Relaxed surfaces of IrNiGe3 (Pnma)

Miller indices refer to the conventional cell with roughly a = 12.0 Å, b = 3.8 Å, c = 6.6 Å. A slab's termination, or an adsorbate's site, needn't be the most stable one. Unless it was free, the lattice is the bulk crystal's, which may come from another functional.

A (011) slab (36 Ge, 12 Ir and 12 Ni atoms), relaxed in RPBE:
60
Lattice="7.8689 0 0 0 12.3321 0 0 0 24.6364" pbc="T T F"
Ge 3.857 2.992 7.666
Ge 7.792 3.174 7.666
Ge 5.809 6.966 8.245
Ge 1.874 11.532 8.245
Ge 1.924 6.885 8.284
Ge 5.858 11.613 8.284
Ni 1.864 1.699 8.425
Ir 5.881 1.825 8.395
Ir 1.947 4.341 8.395
Ni 5.798 4.467 8.425
Ge 3.809 0.751 9.453
Ge 7.743 5.415 9.453
Ni 3.814 7.92 9.489
Ir 7.847 7.967 9.516
Ir 3.913 10.532 9.516
Ni 7.748 10.578 9.489
Ge 0.001 0.711 9.554
Ge 3.935 5.455 9.554
Ge 5.828 9.184 10.515
Ge 1.894 9.314 10.515
Ge 1.887 3.085 10.642
Ge 5.822 3.081 10.642
Ge 3.798 7.014 11.731
Ge 7.732 11.485 11.731
Ni 7.819 1.733 11.79
Ir 3.835 1.818 11.758
Ir 7.769 4.348 11.758
Ni 3.884 4.433 11.79
Ge 7.84 6.943 11.763
Ge 3.906 11.555 11.763
Ni 1.861 7.899 12.847
Ni 5.796 10.599 12.847
Ge 1.84 0.777 12.873
Ge 5.882 0.848 12.906
Ge 1.948 5.318 12.906
Ge 5.774 5.389 12.873
Ir 5.845 7.984 12.879
Ir 1.911 10.514 12.879
Ge 3.858 9.247 13.995
Ge 7.793 9.251 13.995
Ge 3.852 3.018 14.121
Ge 7.786 3.148 14.121
Ir 1.833 1.801 15.12
Ni 5.867 1.754 15.147
Ni 1.932 4.412 15.147
Ir 5.767 4.365 15.12
Ge 1.811 6.877 15.082
Ge 5.745 11.621 15.082
Ge 5.871 6.917 15.183
Ge 1.937 11.581 15.183
Ni 7.816 7.865 16.211
Ir 3.799 7.991 16.242
Ir 7.733 10.507 16.242
Ni 3.882 10.633 16.211
Ge 7.756 0.719 16.352
Ge 3.872 0.8 16.391
Ge 3.822 5.447 16.352
Ge 7.806 5.366 16.391
Ge 5.823 9.158 16.971
Ge 1.889 9.34 16.971

A (011) slab with H added as an adsorbate (36 Ge, 1 H, 12 Ir and 12 Ni atoms), relaxed in RPBE with the first 42 atoms held:
61
Lattice="7.8689 0 0 0 12.3321 0 0 0 24.6364" pbc="T T F"
Ge 3.857 2.992 6.416
Ge 7.792 3.174 6.416
Ge 1.924 6.885 7.034
Ge 5.809 6.966 6.995
Ge 1.874 11.532 6.995
Ge 5.858 11.613 7.034
Ir 5.881 1.825 7.145
Ir 1.947 4.341 7.145
Ni 1.864 1.699 7.175
Ni 5.798 4.467 7.175
Ge 3.809 0.751 8.203
Ge 7.743 5.415 8.203
Ni 3.814 7.92 8.239
Ni 7.748 10.578 8.239
Ge 0.001 0.711 8.304
Ge 3.935 5.455 8.304
Ir 7.847 7.967 8.266
Ir 3.913 10.532 8.266
Ge 5.828 9.184 9.265
Ge 1.894 9.314 9.265
Ge 1.887 3.085 9.392
Ge 5.822 3.081 9.392
Ni 7.819 1.733 10.54
Ir 3.835 1.818 10.508
Ir 7.769 4.348 10.508
Ni 3.884 4.433 10.54
Ge 7.84 6.943 10.513
Ge 3.798 7.014 10.481
Ge 7.732 11.485 10.481
Ge 3.906 11.555 10.513
Ge 1.84 0.777 11.623
Ge 5.774 5.389 11.623
Ni 1.861 7.899 11.597
Ir 5.845 7.984 11.629
Ir 1.911 10.514 11.629
Ni 5.796 10.599 11.597
Ge 5.882 0.848 11.656
Ge 1.948 5.318 11.656
Ge 3.858 9.247 12.745
Ge 7.793 9.251 12.745
Ge 3.852 3.018 12.871
Ge 7.786 3.148 12.871
Ge 1.81 6.884 13.832
Ge 5.746 11.628 13.815
Ni 5.858 1.766 13.917
Ir 5.768 4.37 13.884
Ge 5.867 6.937 13.921
Ge 1.929 11.621 13.909
Ir 1.827 1.843 13.964
Ni 1.932 4.445 13.993
Ni 7.81 7.891 14.948
Ni 3.873 10.649 14.931
Ir 3.801 8.012 14.993
Ir 7.734 10.527 14.985
Ge 7.735 0.721 15.133
H 1.917 3.144 15.098
Ge 3.857 5.487 15.127
Ge 3.893 0.794 15.174
Ge 7.766 5.413 15.168
Ge 5.82 9.189 15.728
Ge 1.887 9.364 15.711

A (011) slab with H added as an adsorbate (36 Ge, 1 H, 12 Ir and 12 Ni atoms), relaxed in RPBE with the first 42 atoms held:
61
Lattice="7.8689 0 0 0 12.3321 0 0 0 24.6364" pbc="T T F"
Ge 3.857 2.992 6.416
Ge 7.792 3.174 6.416
Ge 1.924 6.885 7.034
Ge 5.809 6.966 6.995
Ge 1.874 11.532 6.995
Ge 5.858 11.613 7.034
Ir 5.881 1.825 7.145
Ir 1.947 4.341 7.145
Ni 1.864 1.699 7.175
Ni 5.798 4.467 7.175
Ge 3.809 0.751 8.203
Ge 7.743 5.415 8.203
Ni 3.814 7.92 8.239
Ni 7.748 10.578 8.239
Ge 0.001 0.711 8.304
Ge 3.935 5.455 8.304
Ir 7.847 7.967 8.266
Ir 3.913 10.532 8.266
Ge 5.828 9.184 9.265
Ge 1.894 9.314 9.265
Ge 1.887 3.085 9.392
Ge 5.822 3.081 9.392
Ni 7.819 1.733 10.54
Ir 3.835 1.818 10.508
Ir 7.769 4.348 10.508
Ni 3.884 4.433 10.54
Ge 7.84 6.943 10.513
Ge 3.798 7.014 10.481
Ge 7.732 11.485 10.481
Ge 3.906 11.555 10.513
Ge 1.84 0.777 11.623
Ge 5.774 5.389 11.623
Ni 1.861 7.899 11.597
Ir 5.845 7.984 11.629
Ir 1.911 10.514 11.629
Ni 5.796 10.599 11.597
Ge 5.882 0.848 11.656
Ge 1.948 5.318 11.656
Ge 3.858 9.247 12.745
Ge 7.793 9.251 12.745
Ge 3.852 3.018 12.871
Ge 7.786 3.148 12.871
Ge 1.806 6.88 13.823
Ni 5.816 1.738 13.891
Ir 1.848 1.793 13.867
Ni 1.918 4.412 13.903
Ir 5.776 4.363 13.869
Ge 5.862 6.921 13.927
Ge 5.797 11.589 13.86
Ge 1.857 11.571 13.955
Ni 7.803 7.926 14.903
Ni 3.857 10.614 14.904
Ir 3.796 7.976 14.994
Ge 3.856 0.742 15.094
Ge 3.821 5.44 15.095
Ge 7.797 5.399 15.138
Ge 7.719 0.89 15.155
Ir 7.726 10.553 15.245
Ge 1.886 9.302 15.739
Ge 5.794 9.148 15.765
H 7.674 11.411 16.622

A (001) slab (24 Ge, 8 Ir and 8 Ni atoms), relaxed in RPBE:
40
Lattice="3.9655 0 0 0 12.3321 0 0 0 27.8319" pbc="T T F"
Ge 0.991 3.163 7.613
Ge 2.974 6.959 8.167
Ge 2.974 11.554 8.21
Ni 2.974 4.484 8.306
Ir 2.974 1.841 8.362
Ge 0.991 5.445 9.351
Ni 0.991 7.92 9.362
Ge 0.991 0.736 9.463
Ir 0.991 10.539 9.465
Ge 2.974 9.098 10.379
Ge 2.974 3.058 10.585
Ge 0.991 6.963 11.596
Ni 0.991 1.7 11.676
Ir 0.991 4.326 11.706
Ge 0.991 11.504 11.742
Ge 2.974 0.813 12.732
Ni 2.974 10.599 12.746
Ge 2.974 5.368 12.839
Ir 2.974 7.969 12.752
Ge 0.991 9.283 13.842
Ge 0.991 3.117 13.99
Ge 2.974 11.534 14.993
Ir 2.974 1.802 15.08
Ni 2.974 4.432 15.085
Ge 2.974 6.979 15.1
Ge 0.991 5.338 16.09
Ir 0.991 10.492 16.126
Ge 0.991 0.797 16.236
Ni 0.991 7.866 16.156
Ge 2.974 9.224 17.247
Ge 2.974 2.932 17.453
Ir 0.991 4.373 18.367
Ge 0.991 6.902 18.369
Ni 0.991 1.754 18.47
Ge 0.991 11.611 18.481
Ir 2.974 8.007 19.47
Ni 2.974 10.65 19.526
Ge 2.974 5.388 19.622
Ge 2.974 0.793 19.665
Ge 0.991 9.329 20.219

A (001) slab with H added as an adsorbate (48 Ge, 1 H, 16 Ir and 16 Ni atoms), relaxed in RPBE with the first 58 atoms held:
81
Lattice="7.931 0 0 0 12.3321 0 0 0 27.8319" pbc="T T F"
Ge 0.991 3.163 6.363
Ge 4.957 3.163 6.363
Ge 2.974 6.959 6.917
Ge 6.94 6.959 6.917
Ge 2.974 11.554 6.96
Ge 6.94 11.554 6.96
Ir 2.974 1.841 7.112
Ir 6.94 1.841 7.112
Ni 2.974 4.484 7.056
Ni 6.94 4.484 7.056
Ge 0.991 5.445 8.101
Ge 4.957 5.445 8.101
Ni 0.991 7.92 8.112
Ni 4.957 7.92 8.112
Ge 0.991 0.736 8.213
Ge 4.957 0.736 8.213
Ir 0.991 10.539 8.215
Ir 4.957 10.539 8.215
Ge 2.974 9.098 9.129
Ge 6.94 9.098 9.129
Ge 2.974 3.058 9.335
Ge 6.94 3.058 9.335
Ge 0.991 6.963 10.346
Ge 4.957 6.963 10.346
Ni 0.991 1.7 10.426
Ni 4.957 1.7 10.426
Ir 0.991 4.326 10.456
Ir 4.957 4.326 10.456
Ge 0.991 11.504 10.492
Ge 4.957 11.504 10.492
Ge 2.974 0.813 11.482
Ge 6.94 0.813 11.482
Ir 2.974 7.969 11.502
Ir 6.94 7.969 11.502
Ni 2.974 10.599 11.496
Ni 6.94 10.599 11.496
Ge 2.974 5.368 11.589
Ge 6.94 5.368 11.589
Ge 0.991 9.283 12.592
Ge 4.957 9.283 12.592
Ge 0.991 3.117 12.74
Ge 4.957 3.117 12.74
Ge 2.974 11.534 13.743
Ge 6.94 11.534 13.743
Ir 2.974 1.802 13.83
Ir 6.94 1.802 13.83
Ni 2.974 4.432 13.835
Ni 6.94 4.432 13.835
Ge 2.974 6.979 13.85
Ge 6.94 6.979 13.85
Ge 0.991 5.338 14.84
Ge 4.957 5.338 14.84
Ni 0.991 7.866 14.906
Ni 4.957 7.866 14.906
Ir 0.991 10.492 14.876
Ir 4.957 10.492 14.876
Ge 0.991 0.797 14.986
Ge 4.957 0.797 14.986
Ge 2.972 9.224 15.997
Ge 6.941 9.224 15.997
Ge 2.993 2.943 16.174
Ge 6.921 2.943 16.174
Ir 4.957 4.365 17.127
Ge 0.991 6.86 17.1
Ge 4.957 6.898 17.102
Ni 4.957 1.751 17.233
Ir 0.991 4.333 17.205
Ge 0.991 11.602 17.226
Ge 4.957 11.58 17.216
Ni 0.991 1.726 17.278
Ir 2.964 7.985 18.206
Ir 6.95 7.985 18.206
Ni 2.975 10.626 18.257
Ni 6.938 10.626 18.257
Ge 3.01 0.751 18.417
Ge 6.904 0.751 18.417
H 0.991 3.096 18.379
Ge 3 5.395 18.396
Ge 6.914 5.395 18.396
Ge 0.991 9.311 18.962
Ge 4.957 9.276 18.974

A (001) slab with H added as an adsorbate (48 Ge, 1 H, 16 Ir and 16 Ni atoms), relaxed in RPBE with the first 58 atoms held:
81
Lattice="7.931 0 0 0 12.3321 0 0 0 27.8319" pbc="T T F"
Ge 0.991 3.163 6.363
Ge 4.957 3.163 6.363
Ge 2.974 6.959 6.917
Ge 6.94 6.959 6.917
Ge 2.974 11.554 6.96
Ge 6.94 11.554 6.96
Ir 2.974 1.841 7.112
Ir 6.94 1.841 7.112
Ni 2.974 4.484 7.056
Ni 6.94 4.484 7.056
Ge 0.991 5.445 8.101
Ge 4.957 5.445 8.101
Ni 0.991 7.92 8.112
Ni 4.957 7.92 8.112
Ge 0.991 0.736 8.213
Ge 4.957 0.736 8.213
Ir 0.991 10.539 8.215
Ir 4.957 10.539 8.215
Ge 2.974 9.098 9.129
Ge 6.94 9.098 9.129
Ge 2.974 3.058 9.335
Ge 6.94 3.058 9.335
Ge 0.991 6.963 10.346
Ge 4.957 6.963 10.346
Ni 0.991 1.7 10.426
Ni 4.957 1.7 10.426
Ir 0.991 4.326 10.456
Ir 4.957 4.326 10.456
Ge 0.991 11.504 10.492
Ge 4.957 11.504 10.492
Ge 2.974 0.813 11.482
Ge 6.94 0.813 11.482
Ir 2.974 7.969 11.502
Ir 6.94 7.969 11.502
Ni 2.974 10.599 11.496
Ni 6.94 10.599 11.496
Ge 2.974 5.368 11.589
Ge 6.94 5.368 11.589
Ge 0.991 9.283 12.592
Ge 4.957 9.283 12.592
Ge 0.991 3.117 12.74
Ge 4.957 3.117 12.74
Ge 2.974 11.534 13.743
Ge 6.94 11.534 13.743
Ir 2.974 1.802 13.83
Ir 6.94 1.802 13.83
Ni 2.974 4.432 13.835
Ni 6.94 4.432 13.835
Ge 2.974 6.979 13.85
Ge 6.94 6.979 13.85
Ge 0.991 5.338 14.84
Ge 4.957 5.338 14.84
Ni 0.991 7.866 14.906
Ni 4.957 7.866 14.906
Ir 0.991 10.492 14.876
Ir 4.957 10.492 14.876
Ge 0.991 0.797 14.986
Ge 4.957 0.797 14.986
Ge 2.974 9.235 16.026
Ge 6.94 9.207 15.994
Ge 2.974 2.95 16.171
Ge 6.94 2.857 16.206
Ir 0.923 4.366 17.114
Ir 5.025 4.366 17.114
Ge 1.079 6.894 17.149
Ge 4.869 6.894 17.149
Ni 1.018 1.746 17.223
Ni 4.931 1.746 17.223
Ge 0.992 11.611 17.218
Ge 4.957 11.611 17.218
Ir 6.94 8.007 18.203
Ni 2.974 10.635 18.245
Ge 6.94 5.466 18.33
Ni 6.94 10.66 18.257
Ge 2.974 0.752 18.414
Ge 6.94 0.799 18.406
Ge 2.974 4.859 18.442
Ir 2.974 8.035 18.359
Ge 0.97 9.341 18.984
Ge 4.978 9.341 18.984
H 2.974 6.754 19.438

A (100) slab (12 Ge, 4 Ir and 4 Ni atoms), relaxed in RPBE:
20
Lattice="3.9655 0 0 0 6.7966 0 0 0 25.0548" pbc="T T F"
Ge 2.974 6.25 7.262
Ge 0.991 2.904 7.381
Ni 2.974 4.001 8.095
Ir 0.991 0.574 8.166
Ge 0.991 5.066 9.386
Ge 2.974 1.677 9.515
Ir 2.974 3.967 10.717
Ni 0.991 0.554 10.775
Ge 0.991 2.791 11.729
Ge 2.974 6.303 11.725
Ge 0.991 0.494 13.329
Ge 2.974 4.006 13.326
Ir 0.991 2.83 14.338
Ni 2.974 6.242 14.28
Ge 0.991 5.119 15.54
Ge 2.974 1.731 15.669
Ir 2.974 6.222 16.889
Ni 0.991 2.796 16.96
Ge 2.974 3.892 17.674
Ge 0.991 0.547 17.792

A (100) slab with H added as an adsorbate (24 Ge, 1 H, 8 Ir and 8 Ni atoms), relaxed in RPBE with the first 28 atoms held:
41
Lattice="3.9655 6.7966 0 -3.9655 6.7966 0 0 0 25.0548" pbc="T T F"
Ge -0.991 6.25 6.012
Ge 2.974 6.25 6.012
Ge 0.991 2.904 6.131
Ge 0.991 9.701 6.131
Ni -0.991 4.001 6.845
Ni -0.991 10.798 6.845
Ir -2.974 7.371 6.916
Ir 0.991 7.371 6.916
Ge 0.991 5.066 8.136
Ge 0.991 11.862 8.136
Ge -0.991 8.474 8.265
Ge 2.974 8.474 8.265
Ir -0.991 3.967 9.467
Ni -2.974 7.351 9.525
Ni 0.991 7.351 9.525
Ir -0.991 10.763 9.467
Ge 0.991 2.791 10.479
Ge -0.991 6.303 10.475
Ge 2.974 6.303 10.475
Ge 0.991 9.587 10.479
Ge -0.991 4.006 12.076
Ge -2.974 7.29 12.079
Ge 0.991 7.29 12.079
Ge -0.991 10.803 12.076
Ni -0.991 6.242 13.03
Ni 2.974 6.242 13.03
Ir 0.991 2.83 13.088
Ir 0.991 9.627 13.088
Ge -2.974 5.14 14.331
Ge 0.991 5.111 14.265
Ge -0.982 1.692 14.402
Ge -1.001 8.488 14.402
Ni 0.991 2.787 15.687
Ir -0.916 6.212 15.651
Ir 2.899 6.212 15.651
Ni 0.991 9.285 15.753
Ge -1.082 3.836 16.38
Ge -0.901 10.633 16.38
Ge -2.974 7.301 16.5
Ge 0.991 7.133 17.007
H 0.991 7.221 18.574

A (100) slab with H added as an adsorbate (24 Ge, 1 H, 8 Ir and 8 Ni atoms), relaxed in RPBE with the first 28 atoms held:
41
Lattice="3.9655 6.7966 0 -3.9655 6.7966 0 0 0 25.0548" pbc="T T F"
Ge -0.991 6.25 6.012
Ge 2.974 6.25 6.012
Ge 0.991 2.904 6.131
Ge 0.991 9.701 6.131
Ni -0.991 4.001 6.845
Ni -0.991 10.798 6.845
Ir -2.974 7.371 6.916
Ir 0.991 7.371 6.916
Ge 0.991 5.066 8.136
Ge 0.991 11.862 8.136
Ge -0.991 8.474 8.265
Ge 2.974 8.474 8.265
Ir -0.991 3.967 9.467
Ni -2.974 7.351 9.525
Ni 0.991 7.351 9.525
Ir -0.991 10.763 9.467
Ge 0.991 2.791 10.479
Ge -0.991 6.303 10.475
Ge 2.974 6.303 10.475
Ge 0.991 9.587 10.479
Ge -0.991 4.006 12.076
Ge -2.974 7.29 12.079
Ge 0.991 7.29 12.079
Ge -0.991 10.803 12.076
Ni -0.991 6.242 13.03
Ni 2.974 6.242 13.03
Ir 0.991 2.83 13.088
Ir 0.991 9.627 13.088
Ge -2.991 5.137 14.267
Ge 1.008 5.137 14.267
Ge -0.991 8.498 14.331
Ge 2.974 8.494 14.392
Ir -0.991 6.209 15.637
Ni 0.964 2.829 15.703
Ni 1.019 9.625 15.703
Ir 2.974 6.204 15.771
Ge -0.991 3.904 16.43
Ge -0.991 10.584 16.362
Ge -2.917 7.418 16.482
Ge 0.934 7.418 16.482
H 2.974 6.028 17.39

A (100) slab with H added as an adsorbate (24 Ge, 1 H, 8 Ir and 8 Ni atoms), relaxed in RPBE with the first 28 atoms held:
41
Lattice="3.9655 6.7966 0 -3.9655 6.7966 0 0 0 25.0548" pbc="T T F"
Ge -0.991 6.25 6.012
Ge 2.974 6.25 6.012
Ge 0.991 2.904 6.131
Ge 0.991 9.701 6.131
Ni -0.991 4.001 6.845
Ni -0.991 10.798 6.845
Ir -2.974 7.371 6.916
Ir 0.991 7.371 6.916
Ge 0.991 5.066 8.136
Ge 0.991 11.862 8.136
Ge -0.991 8.474 8.265
Ge 2.974 8.474 8.265
Ir -0.991 3.967 9.467
Ni -2.974 7.351 9.525
Ni 0.991 7.351 9.525
Ir -0.991 10.763 9.467
Ge 0.991 2.791 10.479
Ge -0.991 6.303 10.475
Ge 2.974 6.303 10.475
Ge 0.991 9.587 10.479
Ge -0.991 4.006 12.076
Ge -2.974 7.29 12.079
Ge 0.991 7.29 12.079
Ge -0.991 10.803 12.076
Ni -0.991 6.242 13.03
Ni 2.974 6.242 13.03
Ir 0.991 2.83 13.088
Ir 0.991 9.627 13.088
Ge -2.974 5.14 14.233
Ge 0.991 5.12 14.276
Ge -0.982 1.721 14.388
Ge -1.001 8.518 14.388
Ir -0.98 6.239 15.642
Ir 2.963 6.239 15.642
Ni 0.991 2.8 15.746
Ni 0.991 9.544 15.712
Ge -1.059 3.912 16.343
Ge -0.924 10.708 16.343
Ge -2.974 7.21 16.598
Ge 0.991 7.329 16.56
H 0.991 2.24 17.19
